Relaxed structures from a DFT study of P substituting for Ni at the coincidence interface of NiAl(110) with bcc Ta(110)

They can include metastable forms and reference structures, such as a clean host or a free molecule. Learned potentials proposed many of the starting structures, and made any amorphous part.

A periodic cell (Al48Ni47PTa36), relaxed in r2SCAN with the first 21 atoms held:
132
Lattice="8.5906 0 0 2.8635 8.0993 0 1.9081 0.719 25.8135" pbc="T T T"
Ta 4.364 1.773 21.035
Ta 7.228 1.773 21.035
Ta 10.091 1.773 21.035
Ta 4.667 7.039 21.037
Ta 7.531 7.039 21.037
Ta 10.395 7.039 21.037
Ta 3.089 4.404 21.104
Ta 5.953 4.404 21.104
Ta 8.816 4.404 21.104
Ni 4.522 8.462 23.332
Ni 7.386 8.462 23.332
Ni 10.249 8.462 23.332
Al 3.049 2.422 23.39
Al 5.913 2.422 23.39
Al 8.776 2.422 23.39
Ni 4.52 4.415 23.36
Ni 7.384 4.415 23.36
Ni 10.247 4.415 23.36
Al 5.99 6.406 23.39
Al 8.854 6.406 23.39
Al 11.718 6.406 23.39
Al 1.17 1.667 1.602
Al 4.033 1.666 1.603
Al 6.898 1.667 1.602
Ni 2.604 3.691 1.606
Ni 5.469 3.689 1.604
Ni 8.332 3.693 1.603
Al 4.04 5.715 1.602
Al 6.902 5.716 1.603
Al 9.767 5.716 1.602
Ni 5.467 7.741 1.596
Ni 8.333 7.74 1.593
Ni 11.197 7.742 1.593
Ni 2.599 1.659 3.626
Ni 5.466 1.658 3.621
Ni 8.327 1.662 3.623
Al 4.034 3.688 3.623
Al 6.895 3.689 3.623
Al 9.759 3.689 3.622
Ni 2.602 5.717 3.618
Ni 5.464 5.715 3.62
Ni 8.329 5.718 3.623
Al 4.031 7.738 3.618
Al 6.897 7.738 3.615
Al 9.762 7.738 3.616
Al 1.168 1.662 5.646
Al 4.026 1.666 5.642
Al 6.893 1.664 5.646
Ni 2.594 3.685 5.639
Ni 8.325 3.684 5.641
Al 4.028 5.713 5.64
Al 6.895 5.713 5.64
Al 9.756 5.713 5.643
Ni 5.463 7.743 5.629
Ni 8.326 7.742 5.63
Ni 11.186 7.734 5.641
Ni 5.462 3.694 5.65
Al 4.024 3.687 7.65
Al 4.025 7.736 7.65
Al 6.898 7.734 7.644
Ni 2.594 1.661 7.691
Ni 5.438 1.661 7.659
Ni 8.337 1.667 7.666
Al 6.885 3.683 7.665
Al 9.747 3.69 7.656
Ni 2.593 5.71 7.671
Ni 5.465 5.718 7.665
Ni 8.317 5.707 7.667
Al 9.756 7.74 7.66
Al 6.856 1.655 9.64
Ni 2.587 3.707 9.646
Ni 5.472 7.707 9.63
Al 3.995 1.653 9.725
Al 9.777 1.664 9.739
Ni 5.416 3.651 9.683
Ni 8.324 3.652 9.68
Al 4.031 5.698 9.678
Al 6.893 5.691 9.69
Al 9.752 5.733 9.677
Ni 8.305 7.75 9.673
Ni 11.217 7.769 9.682
Ni 5.485 1.664 11.747
Ni 8.119 1.661 11.668
Al 3.973 3.663 11.706
Al 6.82 3.746 11.693
Al 9.706 3.817 11.667
Al 4.081 7.629 11.656
Al 6.957 7.719 11.689
Al 9.813 7.655 11.698
Ni 5.469 5.727 11.755
Ni 8.314 5.712 11.753
Ni 11.229 5.665 11.751
P 1.451 1.685 12.654
Ta 8.122 3.111 14.045
Ta 6.921 5.733 14.018
Ta 4.061 5.754 14.02
Ta 9.758 5.789 14.021
Ta 8.59 8.422 14.042
Ta 5.29 3.116 14.061
Ta 5.794 8.36 14.074
Ta 11.446 8.363 14.14
Ta 2.413 3.233 14.197
Ta 4.087 1.704 16.382
Ta 6.944 1.711 16.382
Ta 6.003 4.417 16.417
Ta 8.85 4.428 16.419
Ta 4.979 7.1 16.423
Ta 7.83 7.106 16.409
Ta 9.804 1.709 16.465
Ta 3.143 4.449 16.474
Ta 10.687 7.102 16.453
Ta 5.053 3.068 18.696
Ta 7.914 3.079 18.703
Ta 10.78 3.073 18.716
Ta 4.026 5.746 18.714
Ta 6.886 5.742 18.701
Ta 9.743 5.742 18.707
Ta 5.952 8.461 18.742
Ta 8.814 8.463 18.737
Ta 11.675 8.465 18.755
Ni 4.507 2.366 25.396
Ni 7.37 2.367 25.397
Ni 10.234 2.364 25.397
Al 5.948 4.413 25.398
Al 8.812 4.412 25.397
Al 11.675 4.412 25.398
Ni 4.527 6.461 25.397
Ni 7.391 6.461 25.396
Ni 10.253 6.461 25.398
Al 5.95 8.463 25.376
Al 8.812 8.463 25.377
Al 11.676 8.463 25.376

A periodic cell (Al48Ni47PTa36), relaxed in r2SCAN with the first 21 atoms held:
132
Lattice="8.5906 0 0 2.8635 8.0993 0 1.9081 0.719 25.8135" pbc="T T T"
Ta 4.364 1.773 21.035
Ta 7.228 1.773 21.035
Ta 10.091 1.773 21.035
Ta 4.667 7.039 21.037
Ta 7.531 7.039 21.037
Ta 10.395 7.039 21.037
Ta 3.089 4.404 21.104
Ta 5.953 4.404 21.104
Ta 8.816 4.404 21.104
Ni 4.522 8.462 23.332
Ni 7.386 8.462 23.332
Ni 10.249 8.462 23.332
Al 3.049 2.422 23.39
Al 5.913 2.422 23.39
Al 8.776 2.422 23.39
Ni 4.52 4.415 23.36
Ni 7.384 4.415 23.36
Ni 10.247 4.415 23.36
Al 5.99 6.406 23.39
Al 8.854 6.406 23.39
Al 11.718 6.406 23.39
Al 1.177 1.678 1.612
Al 4.041 1.677 1.613
Al 6.905 1.678 1.613
Ni 2.611 3.702 1.613
Ni 5.475 3.703 1.612
Ni 8.339 3.705 1.612
Al 4.045 5.726 1.606
Al 6.91 5.727 1.607
Al 9.775 5.727 1.606
Ni 5.475 7.75 1.603
Ni 8.339 7.752 1.602
Ni 11.203 7.752 1.603
Ni 2.611 1.674 3.641
Ni 5.474 1.677 3.644
Ni 8.338 1.68 3.641
Al 4.042 3.705 3.634
Al 6.908 3.706 3.63
Al 9.771 3.706 3.635
Ni 2.612 5.735 3.63
Ni 5.472 5.733 3.627
Ni 8.342 5.737 3.626
Al 4.042 7.756 3.63
Al 6.906 7.756 3.625
Al 9.772 7.757 3.628
Al 6.907 5.734 5.638
Ni 5.478 7.764 5.649
Ni 8.337 7.761 5.643
Al 1.179 1.685 5.662
Al 4.043 1.685 5.665
Al 6.906 1.686 5.665
Ni 2.612 3.709 5.659
Ni 5.476 3.708 5.651
Ni 8.335 3.705 5.657
Al 4.036 5.735 5.658
Al 9.777 5.734 5.658
Ni 11.201 7.76 5.651
Ni 5.49 5.737 7.643
Ni 8.323 5.743 7.643
Ni 2.609 1.687 7.695
Ni 5.475 1.69 7.696
Ni 8.34 1.693 7.695
Al 4.044 3.711 7.671
Al 6.903 3.714 7.688
Al 9.763 3.714 7.672
Ni 2.611 5.74 7.72
Al 4.049 7.765 7.67
Al 6.91 7.765 7.685
Al 9.768 7.768 7.669
Al 4.048 1.671 9.716
Al 6.898 1.715 9.716
Al 9.769 1.693 9.717
Ni 2.605 3.665 9.679
Ni 5.433 3.717 9.719
Ni 8.352 3.716 9.722
Al 4.052 5.749 9.678
Al 6.906 5.744 9.68
Al 9.76 5.74 9.678
Ni 5.46 7.771 9.722
Ni 8.378 7.769 9.719
Ni 11.207 7.822 9.679
Al 4.036 3.724 11.714
Al 6.858 3.745 11.717
Al 9.695 3.696 11.723
Ni 8.291 5.722 11.711
Ni 5.52 5.761 11.712
Al 6.955 7.745 11.721
Al 4.121 7.797 11.727
Al 9.775 7.768 11.716
Ni 2.63 1.735 11.781
Ni 5.471 1.698 11.788
Ni 8.315 1.662 11.779
P 11.204 5.748 12.011
Ta 9.741 5.748 14.043
Ta 4.07 5.781 14.045
Ta 6.905 5.764 13.996
Ta 2.451 3.09 14.104
Ta 5.307 3.137 14.083
Ta 8.175 3.13 14.074
Ta 5.654 8.397 14.079
Ta 8.519 8.39 14.088
Ta 11.377 8.436 14.108
Ta 4.066 1.702 16.383
Ta 6.924 1.709 16.384
Ta 9.791 1.707 16.386
Ta 3.124 4.423 16.423
Ta 5.986 4.423 16.421
Ta 8.847 4.424 16.422
Ta 4.956 7.099 16.432
Ta 7.816 7.099 16.43
Ta 10.68 7.099 16.431
Ta 5.046 3.069 18.7
Ta 7.908 3.072 18.697
Ta 10.771 3.071 18.699
Ta 4.009 5.739 18.705
Ta 6.873 5.739 18.707
Ta 9.737 5.741 18.706
Ta 5.937 8.46 18.744
Ta 8.8 8.462 18.746
Ta 11.665 8.461 18.747
Ni 4.51 2.37 25.401
Ni 7.374 2.37 25.403
Ni 10.237 2.368 25.402
Al 5.952 4.417 25.403
Al 8.815 4.417 25.402
Al 11.679 4.417 25.402
Ni 4.53 6.465 25.396
Ni 7.393 6.466 25.399
Ni 10.258 6.464 25.398
Al 5.953 8.468 25.381
Al 8.816 8.467 25.381
Al 11.679 8.467 25.381

A periodic cell (Al48Ni47PTa36), relaxed in r2SCAN with the first 21 atoms held:
132
Lattice="8.5906 0 0 2.8635 8.0993 0 1.9081 0.719 25.8135" pbc="T T T"
Ta 4.364 1.773 21.035
Ta 7.228 1.773 21.035
Ta 10.091 1.773 21.035
Ta 4.667 7.039 21.037
Ta 7.531 7.039 21.037
Ta 10.395 7.039 21.037
Ta 3.089 4.404 21.104
Ta 5.953 4.404 21.104
Ta 8.816 4.404 21.104
Ni 4.522 8.462 23.332
Ni 7.386 8.462 23.332
Ni 10.249 8.462 23.332
Al 3.049 2.422 23.39
Al 5.913 2.422 23.39
Al 8.776 2.422 23.39
Ni 4.52 4.415 23.36
Ni 7.384 4.415 23.36
Ni 10.247 4.415 23.36
Al 5.99 6.406 23.39
Al 8.854 6.406 23.39
Al 11.718 6.406 23.39
Al 1.178 1.681 1.612
Al 4.042 1.679 1.611
Al 6.906 1.681 1.607
Ni 2.614 3.706 1.609
Ni 5.472 3.705 1.604
Ni 8.344 3.711 1.602
Al 4.046 5.731 1.611
Al 6.91 5.731 1.606
Al 9.778 5.732 1.609
Ni 5.476 7.754 1.604
Ni 8.341 7.753 1.607
Ni 11.204 7.758 1.603
Ni 2.613 1.683 3.639
Ni 5.481 1.683 3.637
Ni 8.336 1.682 3.64
Al 4.043 3.711 3.63
Al 6.908 3.712 3.607
Al 9.775 3.709 3.629
Ni 2.613 5.734 3.638
Ni 5.478 5.746 3.637
Ni 8.341 5.739 3.629
Al 4.042 7.761 3.629
Al 6.91 7.761 3.63
Al 9.774 7.76 3.632
Ni 5.504 3.714 5.621
Ni 8.314 3.714 5.615
Ni 5.476 7.762 5.65
Al 1.174 1.685 5.652
Al 4.054 1.685 5.652
Al 6.91 1.686 5.673
Ni 2.614 3.709 5.673
Al 4.047 5.741 5.655
Al 6.911 5.746 5.66
Al 9.771 5.743 5.654
Ni 8.344 7.766 5.656
Ni 11.204 7.761 5.661
Ni 2.617 1.672 7.647
Al 4.087 3.721 7.618
Al 9.725 3.715 7.609
Ni 5.463 1.716 7.714
Ni 8.354 1.705 7.716
Al 6.911 3.723 7.68
Ni 2.613 5.745 7.685
Ni 5.471 5.736 7.691
Ni 8.351 5.736 7.689
Al 4.048 7.773 7.68
Al 6.916 7.765 7.679
Al 9.771 7.785 7.683
Al 4.062 1.701 9.731
Al 6.912 1.711 9.742
Al 9.755 1.667 9.731
Ni 5.486 3.723 9.714
Ni 8.334 3.713 9.717
P 2.59 3.795 9.687
Al 4.107 5.841 9.711
Al 6.911 5.765 9.711
Al 9.713 5.836 9.713
Ni 8.335 7.83 9.723
Ni 11.198 7.775 9.722
Ni 5.516 7.864 9.714
Al 6.877 3.758 11.736
Ni 5.467 5.738 11.746
Ni 8.353 5.745 11.749
Al 4.089 7.75 11.743
Al 6.946 7.731 11.747
Al 9.801 7.777 11.741
Ni 2.62 1.68 11.845
Ni 5.436 1.724 11.777
Ni 8.373 1.719 11.773
Al 4.026 3.774 11.784
Al 9.711 3.769 11.794
Ni 11.201 5.782 11.765
Ta 4.042 5.76 14.021
Ta 6.91 5.752 14.021
Ta 9.771 5.768 14.017
Ta 2.483 3.116 14.089
Ta 5.347 3.118 14.101
Ta 8.201 3.121 14.102
Ta 5.621 8.373 14.104
Ta 8.482 8.39 14.095
Ta 11.349 8.395 14.088
Ta 4.063 1.701 16.388
Ta 6.926 1.7 16.386
Ta 9.789 1.7 16.386
Ta 3.123 4.424 16.422
Ta 5.987 4.423 16.424
Ta 8.852 4.424 16.424
Ta 4.948 7.09 16.436
Ta 7.813 7.09 16.433
Ta 10.675 7.092 16.429
Ta 5.045 3.07 18.7
Ta 7.909 3.07 18.7
Ta 10.772 3.07 18.699
Ta 4.009 5.739 18.709
Ta 6.873 5.739 18.71
Ta 9.737 5.739 18.708
Ta 5.933 8.46 18.747
Ta 8.797 8.459 18.747
Ta 11.658 8.459 18.746
Ni 4.511 2.37 25.401
Ni 7.373 2.37 25.399
Ni 10.238 2.372 25.399
Al 5.951 4.418 25.399
Al 8.815 4.418 25.4
Al 11.681 4.418 25.399
Ni 4.531 6.467 25.398
Ni 7.393 6.465 25.399
Ni 10.259 6.466 25.399
Al 5.953 8.469 25.382
Al 8.817 8.468 25.382
Al 11.68 8.469 25.382
